Relaxed structures from a DFT study of Co on W's site in free-standing monolayer 2H-WSe2

They can include metastable forms and reference structures, such as a clean host or a free molecule. Learned potentials proposed many of the starting structures, and made any amorphous part.

A slab (CoSe72W35, charge +2, net moment 1 μB), relaxed in r2SCAN+rVV10:
108
Lattice="19.7951 0 0 -9.8975 17.143 0 0 0 19" pbc="T T F"
Se 3.283 1.902 7.833
Se 6.592 1.906 7.836
Se 9.898 1.905 7.83
Se 13.204 1.906 7.836
Se 16.512 1.903 7.833
Se -1.648 4.804 7.818
Se 1.649 4.804 7.817
Se 4.948 4.762 7.832
Se 8.247 4.756 7.835
Se 11.548 4.756 7.835
Se 14.847 4.762 7.832
Se -3.302 7.628 7.835
Se 0 7.642 7.834
Se 3.303 7.628 7.835
Se 6.598 7.611 7.831
Se 9.898 7.607 7.832
Se 13.198 7.611 7.831
Se -4.952 10.475 7.834
Se -1.651 10.486 7.834
Se 1.651 10.487 7.834
Se 4.953 10.475 7.834
Se 8.243 10.454 7.833
Se 11.552 10.455 7.834
Se -6.59 13.325 7.808
Se -3.303 13.338 7.84
Se 0 13.341 7.832
Se 3.304 13.337 7.84
Se 6.59 13.325 7.808
Se 9.898 13.288 7.819
Se -4.958 16.181 7.817
Se -1.655 16.197 7.838
Se 1.656 16.197 7.838
Se 4.959 16.181 7.817
Se 0.001 1.918 7.909
Se -8.352 16.217 7.959
Se 8.353 16.217 7.958
W 6.576 0.001 9.501
W 9.898 0.009 9.501
W 13.219 0.001 9.501
Co 0 0.155 9.5
W -1.663 2.927 9.501
W 1.664 2.928 9.5
W 4.937 2.858 9.501
W 8.248 2.851 9.501
W 11.547 2.851 9.501
W 14.859 2.858 9.501
W -3.301 5.718 9.501
W 0.001 5.735 9.501
W 3.302 5.719 9.501
W 6.595 5.71 9.501
W 9.898 5.707 9.501
W 13.2 5.71 9.501
W -1.652 8.583 9.501
W 1.653 8.583 9.501
W 4.956 8.571 9.501
W 8.246 8.555 9.501
W 11.55 8.555 9.501
W 14.839 8.571 9.501
W -6.602 11.431 9.5
W -3.305 11.429 9.501
W 0 11.439 9.501
W 3.305 11.429 9.501
W 6.602 11.431 9.5
W 9.898 11.401 9.5
W 8.243 14.187 9.5
W 11.552 14.187 9.499
W -4.97 14.292 9.5
W -1.649 14.292 9.501
W 1.65 14.291 9.501
W 4.97 14.291 9.5
W -6.568 17.139 9.5
W 6.57 17.139 9.5
Se -8.352 16.217 11.04
Se 8.354 16.217 11.041
Se 0.001 1.917 11.091
Se 3.283 1.902 11.168
Se 6.592 1.906 11.166
Se 9.898 1.905 11.172
Se 13.204 1.906 11.166
Se 16.513 1.902 11.168
Se -1.648 4.803 11.184
Se 1.649 4.804 11.184
Se 4.948 4.762 11.17
Se 8.247 4.756 11.167
Se 11.548 4.756 11.167
Se 14.847 4.762 11.17
Se -3.303 7.628 11.167
Se 0 7.641 11.169
Se 3.303 7.628 11.167
Se 6.598 7.611 11.171
Se 9.898 7.607 11.169
Se 13.198 7.611 11.171
Se -4.953 10.476 11.168
Se -1.651 10.487 11.169
Se 1.652 10.487 11.169
Se 4.953 10.476 11.168
Se 8.243 10.455 11.167
Se 11.552 10.455 11.167
Se -6.591 13.326 11.192
Se -3.304 13.338 11.162
Se 0 13.341 11.17
Se 3.304 13.338 11.162
Se 6.591 13.325 11.192
Se 9.898 13.288 11.18
Se -4.958 16.181 11.184
Se -1.656 16.197 11.164
Se 1.657 16.197 11.164
Se 4.959 16.181 11.183

A slab (CoSe72W35, charge +2, net moment 1 μB), relaxed in r2SCAN+rVV10:
108
Lattice="19.7951 0 0 -9.8975 17.143 0 0 0 19" pbc="T T F"
Se 3.27 1.907 7.846
Se 6.592 1.909 7.829
Se 9.898 1.908 7.824
Se 13.204 1.909 7.83
Se 16.525 1.907 7.846
Se -1.646 4.786 7.835
Se 1.647 4.787 7.835
Se 4.947 4.759 7.835
Se 8.247 4.759 7.831
Se 11.549 4.759 7.831
Se 14.849 4.759 7.835
Se -3.301 7.621 7.833
Se 0 7.627 7.838
Se 3.301 7.621 7.833
Se 6.599 7.612 7.826
Se 9.898 7.611 7.827
Se 13.196 7.612 7.826
Se -4.948 10.469 7.826
Se -1.649 10.477 7.827
Se 1.65 10.477 7.827
Se 4.949 10.469 7.826
Se 8.247 10.463 7.821
Se 11.549 10.463 7.821
Se -6.578 13.314 7.804
Se -3.294 13.33 7.824
Se 0 13.335 7.824
Se 3.294 13.33 7.824
Se 6.579 13.314 7.804
Se 9.898 13.317 7.808
Se -4.94 16.18 7.811
Se -1.65 16.195 7.827
Se 1.651 16.195 7.827
Se 4.94 16.181 7.811
Se -8.273 16.184 7.872
Se 8.273 16.184 7.872
Se 0 1.863 7.961
Co 9.898 16.981 9.436
W 6.589 0.003 9.492
W 9.898 0.008 9.493
W 13.207 0.003 9.492
W -1.654 2.918 9.531
W 1.654 2.918 9.53
W 4.939 2.853 9.502
W 8.247 2.853 9.496
W 11.548 2.853 9.496
W 14.856 2.853 9.503
W -3.302 5.718 9.504
W 0 5.725 9.514
W 3.303 5.718 9.504
W 6.597 5.713 9.498
W 9.898 5.71 9.496
W 13.199 5.713 9.499
W -1.652 8.579 9.5
W 1.653 8.579 9.5
W 4.957 8.569 9.496
W 8.247 8.565 9.493
W 11.548 8.565 9.493
W 14.839 8.569 9.496
W -3.3 11.427 9.492
W 0 11.432 9.494
W 3.301 11.427 9.492
W 6.603 11.425 9.489
W 9.898 11.42 9.485
W 13.192 11.425 9.489
W -8.223 14.246 9.473
W 8.223 14.246 9.473
W -4.951 14.282 9.487
W -1.648 14.288 9.491
W 1.649 14.288 9.491
W 4.951 14.282 9.487
W -6.565 17.127 9.495
W 6.565 17.128 9.495
Se 9.898 13.332 11.144
Se -8.298 16.21 11.062
Se 8.299 16.21 11.062
Se 3.285 1.894 11.171
Se 6.597 1.903 11.164
Se 9.898 1.904 11.165
Se 13.198 1.903 11.164
Se 16.51 1.894 11.172
Se 0 1.973 11.194
Se -1.655 4.806 11.196
Se 1.656 4.806 11.196
Se 4.952 4.76 11.169
Se 8.249 4.758 11.163
Se 11.546 4.759 11.163
Se 14.843 4.76 11.169
Se -3.305 7.629 11.166
Se 0 7.64 11.17
Se 3.306 7.629 11.166
Se 6.602 7.617 11.166
Se 9.898 7.614 11.162
Se 13.193 7.617 11.166
Se -4.952 10.477 11.159
Se -1.651 10.484 11.163
Se 1.651 10.484 11.163
Se 4.953 10.476 11.159
Se 8.25 10.47 11.157
Se 11.545 10.47 11.157
Se -6.59 13.326 11.163
Se -3.297 13.333 11.156
Se 0 13.338 11.16
Se 3.298 13.333 11.156
Se 6.59 13.326 11.163
Se -4.938 16.174 11.169
Se -1.65 16.193 11.157
Se 1.651 16.193 11.157
Se 4.939 16.174 11.168

A slab (CoSe72W35, charge +2, net moment 3 μB), relaxed in r2SCAN+rVV10:
108
Lattice="19.7951 0 0 -9.8975 17.143 0 0 0 19" pbc="T T F"
Se 3.292 1.909 7.841
Se 6.599 1.905 7.836
Se 9.901 1.902 7.831
Se 13.21 1.903 7.833
Se 16.529 1.884 7.84
Se -1.641 4.794 7.828
Se 1.659 4.801 7.819
Se 4.951 4.763 7.83
Se 8.253 4.76 7.834
Se 11.557 4.754 7.832
Se 14.854 4.753 7.833
Se -3.298 7.624 7.832
Se -0.002 7.636 7.831
Se 3.303 7.629 7.834
Se 6.603 7.612 7.832
Se 9.899 7.609 7.832
Se 13.201 7.613 7.831
Se -4.956 10.476 7.833
Se -1.653 10.485 7.832
Se 1.649 10.481 7.831
Se 4.944 10.471 7.831
Se 8.244 10.463 7.83
Se 11.552 10.463 7.834
Se -6.596 13.337 7.815
Se -3.304 13.337 7.839
Se -0.007 13.336 7.832
Se 3.294 13.333 7.833
Se 6.585 13.312 7.817
Se 9.889 13.305 7.824
Se -4.957 16.186 7.818
Se -1.655 16.198 7.834
Se 1.651 16.189 7.833
Se 4.943 16.176 7.827
Se 0.018 1.932 7.873
Se -8.325 16.222 7.926
Se 8.284 16.18 7.886
W 9.9 0.001 9.5
W 13.2 0 9.499
Co 0.145 0.221 9.504
W 11.553 2.849 9.5
W 14.87 2.845 9.5
W -1.633 2.902 9.501
W 1.651 2.923 9.502
W 4.95 2.863 9.501
W 8.254 2.857 9.5
W -3.301 5.719 9.5
W 0.014 5.735 9.501
W 3.308 5.723 9.501
W 6.596 5.708 9.5
W 9.908 5.706 9.5
W 13.205 5.71 9.5
W -4.947 8.569 9.5
W -1.652 8.582 9.5
W 1.647 8.579 9.5
W 4.957 8.569 9.5
W 8.25 8.565 9.5
W 11.549 8.558 9.5
W -6.601 11.44 9.5
W -3.308 11.427 9.5
W 0 11.432 9.5
W 3.298 11.431 9.5
W 6.592 11.417 9.499
W 9.895 11.409 9.499
W 8.231 14.221 9.497
W 11.54 14.216 9.5
W -4.963 14.295 9.5
W -1.651 14.295 9.5
W 1.643 14.284 9.5
W 4.953 14.273 9.499
W -6.574 17.135 9.501
W -3.317 17.139 9.501
W 6.589 17.108 9.498
Se 0.018 1.936 11.133
Se -8.324 16.222 11.077
Se 8.291 16.184 11.104
Se 3.293 1.909 11.163
Se 6.6 1.904 11.165
Se 9.901 1.902 11.169
Se 13.21 1.902 11.167
Se 16.528 1.883 11.159
Se -1.642 4.794 11.173
Se 1.66 4.802 11.184
Se 4.951 4.763 11.172
Se 8.253 4.76 11.167
Se 11.557 4.754 11.168
Se 14.854 4.752 11.167
Se -3.298 7.624 11.169
Se -0.002 7.637 11.17
Se 3.303 7.63 11.167
Se 6.603 7.612 11.169
Se 9.899 7.609 11.168
Se 13.201 7.614 11.169
Se -4.956 10.476 11.167
Se -1.653 10.486 11.168
Se 1.65 10.481 11.169
Se 4.945 10.471 11.168
Se 8.244 10.464 11.169
Se 11.552 10.463 11.165
Se -6.597 13.337 11.185
Se -3.304 13.337 11.162
Se -0.006 13.336 11.169
Se 3.295 13.333 11.166
Se 6.586 13.314 11.18
Se 9.887 13.306 11.173
Se -4.956 16.185 11.183
Se -1.655 16.198 11.166
Se 1.652 16.189 11.167
Se 4.944 16.175 11.17

A slab (CoSe72W35, net moment 3 μB), relaxed in r2SCAN+rVV10:
108
Lattice="19.7951 0 0 -9.8975 17.143 0 0 0 19" pbc="T T F"
Se 3.305 1.913 7.833
Se 6.604 1.906 7.836
Se 9.898 1.907 7.834
Se 13.192 1.906 7.836
Se 16.491 1.912 7.833
Se -1.647 4.766 7.825
Se 1.647 4.766 7.826
Se 4.951 4.767 7.837
Se 8.249 4.765 7.835
Se 11.547 4.765 7.835
Se 14.845 4.767 7.837
Se -3.299 7.619 7.835
Se 0 7.617 7.839
Se 3.299 7.619 7.835
Se 6.599 7.622 7.834
Se 9.898 7.623 7.836
Se 13.196 7.623 7.834
Se -4.946 10.475 7.836
Se -1.648 10.474 7.833
Se 1.648 10.474 7.833
Se 4.946 10.474 7.836
Se 8.249 10.482 7.835
Se 11.547 10.482 7.835
Se -6.578 13.328 7.822
Se -3.291 13.33 7.836
Se 0 13.331 7.834
Se 3.291 13.329 7.836
Se 6.578 13.327 7.821
Se 9.898 13.353 7.845
Se -4.927 16.179 7.819
Se -1.645 16.191 7.834
Se 1.645 16.191 7.834
Se 4.928 16.178 7.819
Se 0 1.84 7.907
Se -8.255 16.21 7.9
Se 8.256 16.209 7.9
W 3.37 0.016 9.5
W 9.898 0.002 9.5
W 16.426 0.015 9.5
W 1.68 2.884 9.502
W 4.955 2.86 9.501
W 8.251 2.859 9.5
W 11.545 2.859 9.5
W 14.841 2.86 9.501
W 18.116 2.884 9.502
W -3.294 5.717 9.501
W 0 5.707 9.501
W 3.295 5.717 9.501
W 6.601 5.72 9.5
W 9.898 5.717 9.5
W 13.195 5.72 9.5
W -4.949 8.571 9.5
W -1.651 8.572 9.5
W 1.651 8.572 9.5
W 4.949 8.571 9.5
W 8.247 8.577 9.5
W 11.549 8.577 9.5
W -6.596 11.433 9.5
W -3.295 11.425 9.5
W 0 11.427 9.5
W 3.295 11.425 9.5
W 6.596 11.432 9.5
W 9.898 11.436 9.5
W -8.2 14.273 9.499
W -4.942 14.283 9.5
W -1.645 14.286 9.5
W 1.645 14.286 9.5
W 4.942 14.282 9.5
W 8.2 14.271 9.499
Co 9.898 16.849 9.498
W -3.294 17.139 9.5
W 3.295 17.138 9.5
Se 0 1.844 11.099
Se -8.257 16.211 11.097
Se 8.257 16.21 11.097
Se 3.306 1.912 11.169
Se 6.604 1.906 11.165
Se 9.898 1.907 11.166
Se 13.192 1.905 11.165
Se 16.49 1.912 11.169
Se -1.647 4.766 11.177
Se 1.648 4.767 11.177
Se 4.951 4.767 11.165
Se 8.249 4.765 11.165
Se 11.547 4.765 11.165
Se 14.845 4.767 11.164
Se -3.299 7.619 11.166
Se 0 7.618 11.162
Se 3.299 7.619 11.166
Se 6.6 7.623 11.166
Se 9.898 7.624 11.164
Se 13.196 7.623 11.166
Se -4.947 10.475 11.164
Se -1.648 10.474 11.167
Se 1.648 10.474 11.167
Se 4.947 10.475 11.164
Se 8.249 10.482 11.164
Se 11.546 10.483 11.164
Se -6.579 13.328 11.178
Se -3.291 13.33 11.164
Se 0 13.331 11.166
Se 3.291 13.329 11.164
Se 6.579 13.327 11.178
Se 9.898 13.354 11.154
Se -4.927 16.179 11.181
Se -1.645 16.191 11.166
Se 1.645 16.191 11.166
Se 4.928 16.178 11.181

A slab (CoSe72W35, net moment 1 μB), relaxed in r2SCAN+rVV10:
108
Lattice="19.7951 0 0 -9.8975 17.143 0 0 0 19" pbc="T T F"
Se -8.149 16.098 7.636
Se -4.928 10.45 7.742
Se 11.557 10.445 7.725
Se 4.945 10.466 7.747
Se 8.239 10.452 7.73
Se -6.54 13.272 7.69
Se -3.271 13.319 7.736
Se 3.299 13.335 7.747
Se 6.582 13.318 7.704
Se 9.902 13.296 7.683
Se -4.915 16.178 7.732
Se 4.943 16.201 7.729
Se 8.248 16.189 7.707
Se 3.203 1.92 7.838
Se 6.565 1.911 7.778
Se 9.889 1.908 7.77
Se 13.205 1.917 7.781
Se 16.534 1.956 7.824
Se 4.921 4.744 7.795
Se -1.635 4.751 7.846
Se 8.233 4.752 7.774
Se 11.545 4.755 7.773
Se 14.853 4.764 7.794
Se -3.289 7.61 7.778
Se 0.001 7.607 7.799
Se 3.289 7.609 7.781
Se 6.586 7.599 7.762
Se 9.892 7.599 7.753
Se 13.201 7.601 7.762
Se -1.636 10.465 7.761
Se 1.652 10.469 7.761
Se 0.011 13.333 7.752
Se -1.643 16.195 7.759
Se 1.653 16.2 7.76
Se 1.617 4.739 7.852
Se -0.026 1.719 8.106
Co 10.023 16.654 9.157
W -8.191 14.236 9.326
W 8.242 14.276 9.338
W 9.899 0 9.429
W 16.453 0.025 9.408
W 8.233 2.847 9.438
W 11.538 2.854 9.439
W 6.586 5.705 9.442
W 9.89 5.707 9.432
W 13.19 5.713 9.442
W -4.949 8.569 9.426
W -1.65 8.581 9.446
W 1.652 8.583 9.446
W 4.951 8.574 9.428
W 8.243 8.562 9.413
W 11.544 8.562 9.411
W -3.292 11.423 9.412
W 0.008 11.434 9.424
W 3.306 11.431 9.415
W 6.604 11.433 9.394
W 9.904 11.412 9.373
W 13.207 11.406 9.39
W -4.935 14.259 9.387
W -1.641 14.282 9.415
W 1.655 14.29 9.417
W 4.967 14.291 9.395
W -6.586 17.086 9.392
W -3.302 17.138 9.423
W 3.309 17.141 9.426
W 4.92 2.84 9.464
W 14.843 2.866 9.467
W -3.308 5.737 9.469
W -0.006 5.74 9.509
W 3.297 5.725 9.468
W -1.681 2.921 9.592
W 1.6 2.905 9.601
Se -8.306 16.179 10.92
Se 8.398 16.295 10.873
Se -6.594 13.315 11.048
Se 9.91 13.343 11.003
Se 6.634 13.356 11.049
Se 3.274 1.843 11.134
Se 6.587 1.886 11.107
Se 9.888 1.898 11.101
Se 13.181 1.894 11.107
Se 4.946 4.753 11.122
Se 8.242 4.756 11.101
Se 11.535 4.76 11.103
Se 14.828 4.775 11.126
Se 3.311 7.647 11.112
Se 6.601 7.623 11.093
Se 9.893 7.621 11.084
Se 13.186 7.628 11.092
Se -3.312 7.65 11.115
Se 0 7.669 11.134
Se -4.951 10.481 11.076
Se -1.648 10.495 11.093
Se 1.661 10.498 11.095
Se 4.966 10.493 11.077
Se 8.257 10.485 11.057
Se 11.542 10.479 11.058
Se -3.297 13.328 11.072
Se 0.009 13.339 11.085
Se 3.32 13.342 11.069
Se -4.948 16.149 11.069
Se -1.65 16.182 11.087
Se 1.657 16.187 11.089
Se 4.964 16.172 11.087
Se 16.464 1.883 11.155
Se 1.665 4.848 11.189
Se -1.683 4.854 11.194
Se -0.024 2.144 11.364

A slab (CoSe72W35, net moment 3 μB), relaxed in r2SCAN+rVV10:
108
Lattice="19.7951 0 0 -9.8975 17.143 0 0 0 19" pbc="T T F"
Se 3.307 1.909 7.832
Se 6.602 1.904 7.838
Se 9.898 1.905 7.835
Se 13.193 1.904 7.837
Se 16.489 1.909 7.832
Se -1.644 4.781 7.814
Se 1.644 4.779 7.815
Se 4.95 4.766 7.837
Se 8.248 4.762 7.836
Se 11.547 4.762 7.837
Se 14.845 4.766 7.837
Se -3.3 7.621 7.837
Se 0 7.625 7.84
Se 3.3 7.621 7.836
Se 6.598 7.619 7.835
Se 9.898 7.619 7.836
Se 13.197 7.619 7.835
Se -4.948 10.475 7.837
Se -1.648 10.477 7.835
Se 1.649 10.477 7.835
Se 4.948 10.475 7.836
Se 8.245 10.473 7.837
Se 11.55 10.473 7.838
Se -6.58 13.329 7.815
Se -3.294 13.331 7.84
Se 0 13.332 7.835
Se 3.294 13.331 7.84
Se 6.581 13.329 7.815
Se 9.898 13.324 7.831
Se -4.936 16.177 7.815
Se -1.648 16.191 7.837
Se 1.648 16.191 7.837
Se 4.936 16.177 7.814
Se -0.001 1.85 7.937
Se -8.295 16.218 7.938
Se 8.295 16.218 7.937
Co 0.003 -0.001 9.512
W 3.37 0.011 9.498
W 9.898 0.002 9.501
W 16.425 0.01 9.498
W 1.695 2.913 9.499
W 4.953 2.86 9.501
W 8.251 2.857 9.501
W 11.544 2.856 9.501
W 14.842 2.86 9.501
W 18.101 2.914 9.497
W -3.291 5.715 9.501
W 0 5.714 9.5
W 3.292 5.716 9.501
W 6.599 5.717 9.501
W 9.898 5.714 9.501
W 13.196 5.717 9.501
W -4.95 8.571 9.501
W -1.652 8.576 9.502
W 1.653 8.576 9.502
W 4.95 8.571 9.501
W 8.246 8.569 9.501
W 11.549 8.569 9.501
W -6.593 11.435 9.501
W -3.297 11.424 9.502
W 0 11.429 9.502
W 3.298 11.424 9.502
W 6.594 11.435 9.501
W 9.898 11.424 9.501
W 8.223 14.219 9.498
W 11.573 14.219 9.498
W -4.949 14.286 9.501
W -1.645 14.286 9.502
W 1.645 14.286 9.502
W 4.95 14.287 9.5
W -3.302 17.136 9.501
W 3.302 17.136 9.501
Se 0 1.837 11.047
Se -8.305 16.224 11.049
Se 8.307 16.226 11.047
Se 3.306 1.909 11.168
Se 6.602 1.904 11.165
Se 9.898 1.905 11.168
Se 13.193 1.904 11.165
Se 16.49 1.908 11.167
Se -1.644 4.778 11.186
Se 1.645 4.778 11.185
Se 4.95 4.766 11.165
Se 8.248 4.762 11.166
Se 11.547 4.762 11.166
Se 14.845 4.766 11.165
Se -3.3 7.62 11.166
Se 0 7.624 11.163
Se 3.3 7.62 11.166
Se 6.599 7.619 11.167
Se 9.898 7.619 11.166
Se 13.197 7.619 11.168
Se -4.948 10.475 11.167
Se -1.648 10.477 11.168
Se 1.649 10.477 11.168
Se 4.948 10.475 11.166
Se 8.245 10.473 11.165
Se 11.55 10.473 11.165
Se -6.582 13.33 11.185
Se -3.295 13.331 11.163
Se 0 13.332 11.169
Se 3.295 13.331 11.163
Se 6.582 13.33 11.185
Se 9.898 13.325 11.168
Se -4.937 16.178 11.186
Se -1.648 16.191 11.166
Se 1.648 16.191 11.166
Se 4.938 16.178 11.186

A slab (CoSe72W35, net moment 5 μB), relaxed in r2SCAN+rVV10:
108
Lattice="19.7951 0 0 -9.8975 17.143 0 0 0 19" pbc="T T F"
Se 3.313 1.911 7.833
Se 6.607 1.904 7.836
Se 9.899 1.904 7.833
Se 13.195 1.901 7.835
Se 16.5 1.894 7.849
Se -1.642 4.786 7.808
Se 1.652 4.779 7.822
Se 4.954 4.767 7.836
Se 8.252 4.763 7.834
Se 11.55 4.761 7.836
Se 14.848 4.761 7.836
Se -3.3 7.618 7.837
Se 0.001 7.624 7.838
Se 3.301 7.621 7.832
Se 6.6 7.619 7.833
Se 9.899 7.62 7.836
Se 13.198 7.618 7.832
Se -4.948 10.474 7.837
Se -1.649 10.475 7.831
Se 1.645 10.474 7.832
Se 4.942 10.469 7.834
Se 8.245 10.474 7.835
Se 11.549 10.475 7.835
Se -6.572 13.325 7.807
Se -3.293 13.33 7.838
Se -0.003 13.329 7.832
Se 3.289 13.326 7.838
Se 6.567 13.314 7.811
Se 9.891 13.34 7.848
Se -4.932 16.182 7.822
Se -1.646 16.189 7.832
Se 1.642 16.186 7.834
Se 4.918 16.171 7.811
Se 0.005 1.886 7.901
Se -8.261 16.202 7.9
Se 8.251 16.191 7.903
W 3.363 0.009 9.501
W 9.895 0 9.5
Co 0.221 0.129 9.501
W -1.676 2.932 9.501
W 1.691 2.905 9.5
W 4.958 2.861 9.5
W 8.254 2.858 9.5
W 11.547 2.853 9.5
W 14.842 2.857 9.5
W -3.289 5.71 9.5
W -0.002 5.715 9.5
W 3.298 5.722 9.5
W 6.604 5.717 9.5
W 9.9 5.714 9.5
W 13.2 5.717 9.5
W -1.651 8.576 9.5
W 1.654 8.573 9.5
W 4.949 8.567 9.5
W 8.246 8.571 9.5
W 11.553 8.57 9.5
W 14.844 8.569 9.5
W -6.596 11.438 9.5
W -3.294 11.423 9.5
W -0.003 11.425 9.5
W 3.291 11.419 9.5
W 6.587 11.426 9.5
W 9.896 11.422 9.5
W -8.195 14.223 9.5
W 8.183 14.226 9.5
W -4.948 14.282 9.5
W -1.645 14.286 9.5
W 1.639 14.282 9.5
W 4.944 14.281 9.5
W -3.292 17.135 9.5
W 3.292 17.132 9.5
W 6.516 17.114 9.5
Se 0.005 1.887 11.102
Se -8.26 16.203 11.1
Se 8.252 16.191 11.097
Se 3.313 1.912 11.168
Se 6.607 1.904 11.163
Se 9.899 1.904 11.166
Se 13.195 1.901 11.164
Se 16.5 1.893 11.152
Se -1.643 4.787 11.193
Se 1.652 4.779 11.179
Se 4.954 4.767 11.164
Se 8.252 4.763 11.165
Se 11.55 4.761 11.163
Se 14.848 4.761 11.164
Se -3.3 7.619 11.163
Se 0.001 7.625 11.162
Se 3.301 7.621 11.168
Se 6.6 7.619 11.167
Se 9.899 7.62 11.163
Se 13.198 7.618 11.168
Se -4.948 10.474 11.163
Se -1.649 10.475 11.169
Se 1.645 10.474 11.168
Se 4.942 10.469 11.165
Se 8.245 10.474 11.164
Se 11.548 10.475 11.164
Se -6.572 13.325 11.192
Se -3.293 13.33 11.162
Se -0.003 13.329 11.167
Se 3.289 13.326 11.161
Se 6.567 13.314 11.189
Se 9.891 13.34 11.151
Se -4.931 16.182 11.179
Se -1.645 16.189 11.167
Se 1.642 16.186 11.165
Se 4.918 16.171 11.189

A slab (CoSe72W35, charge +1, net moment 2 μB), relaxed in r2SCAN+rVV10:
108
Lattice="19.7951 0 0 -9.8975 17.143 0 0 0 19" pbc="T T F"
Se 3.277 1.891 7.839
Se 6.59 1.901 7.834
Se 9.891 1.904 7.832
Se 13.186 1.906 7.835
Se 16.476 1.922 7.825
Se -1.651 4.792 7.812
Se 1.64 4.781 7.818
Se 4.942 4.756 7.835
Se 8.241 4.757 7.835
Se 11.54 4.76 7.834
Se 14.837 4.771 7.835
Se -3.302 7.623 7.834
Se 0.001 7.629 7.837
Se 3.301 7.621 7.836
Se 6.595 7.613 7.832
Se 9.894 7.613 7.834
Se 13.194 7.616 7.832
Se -4.946 10.47 7.834
Se -1.645 10.478 7.833
Se 1.655 10.481 7.833
Se 4.956 10.479 7.836
Se 8.244 10.465 7.835
Se 11.551 10.463 7.835
Se -6.573 13.316 7.811
Se -3.29 13.328 7.837
Se 0.008 13.335 7.833
Se 3.309 13.339 7.841
Se 6.602 13.342 7.814
Se 9.903 13.306 7.825
Se -4.937 16.172 7.818
Se -1.647 16.19 7.835
Se 1.656 16.194 7.836
Se 4.959 16.188 7.814
Se -0.024 1.874 7.928
Se -8.285 16.184 7.927
Se 8.378 16.265 7.98
W 9.899 0.003 9.5
W 16.442 0.035 9.501
Co 0.135 0.077 9.5
W 4.936 2.849 9.499
W 1.647 2.907 9.499
W 8.241 2.852 9.5
W 11.537 2.856 9.5
W 14.834 2.865 9.501
W 18.075 2.927 9.5
W -3.298 5.719 9.5
W -0.003 5.717 9.5
W 3.292 5.71 9.5
W 6.591 5.71 9.5
W 9.891 5.71 9.5
W 13.189 5.717 9.5
W -1.653 8.576 9.5
W 1.654 8.578 9.5
W 4.953 8.571 9.5
W 8.243 8.562 9.5
W 11.546 8.562 9.5
W 14.842 8.568 9.5
W -6.593 11.426 9.5
W -3.296 11.423 9.5
W 0.005 11.431 9.5
W 3.306 11.429 9.5
W 6.604 11.441 9.5
W 9.898 11.412 9.5
W 8.251 14.221 9.5
W 11.573 14.189 9.5
W -4.947 14.28 9.5
W -1.641 14.285 9.5
W 1.654 14.291 9.5
W 4.972 14.298 9.501
W -6.557 17.115 9.499
W -3.306 17.137 9.499
W 3.313 17.141 9.5
Se 8.378 16.265 11.021
Se -0.023 1.874 11.072
Se -8.285 16.184 11.072
Se 3.277 1.891 11.16
Se 6.59 1.901 11.164
Se 9.891 1.904 11.168
Se 13.186 1.906 11.165
Se 16.476 1.923 11.176
Se -1.651 4.792 11.189
Se 1.641 4.781 11.181
Se 4.942 4.755 11.164
Se 8.241 4.757 11.165
Se 11.54 4.76 11.166
Se 14.837 4.771 11.166
Se -3.302 7.623 11.167
Se 0.001 7.629 11.163
Se 3.301 7.621 11.164
Se 6.595 7.613 11.168
Se 9.893 7.612 11.166
Se 13.194 7.617 11.169
Se -4.946 10.47 11.166
Se -1.645 10.478 11.167
Se 1.655 10.481 11.167
Se 4.956 10.479 11.165
Se 8.244 10.465 11.165
Se 11.551 10.463 11.165
Se -6.573 13.316 11.188
Se -3.29 13.328 11.163
Se 0.007 13.335 11.167
Se 3.309 13.339 11.159
Se 6.602 13.342 11.187
Se 9.904 13.306 11.176
Se -4.937 16.172 11.181
Se -1.647 16.19 11.164
Se 1.656 16.194 11.165
Se 4.958 16.188 11.187
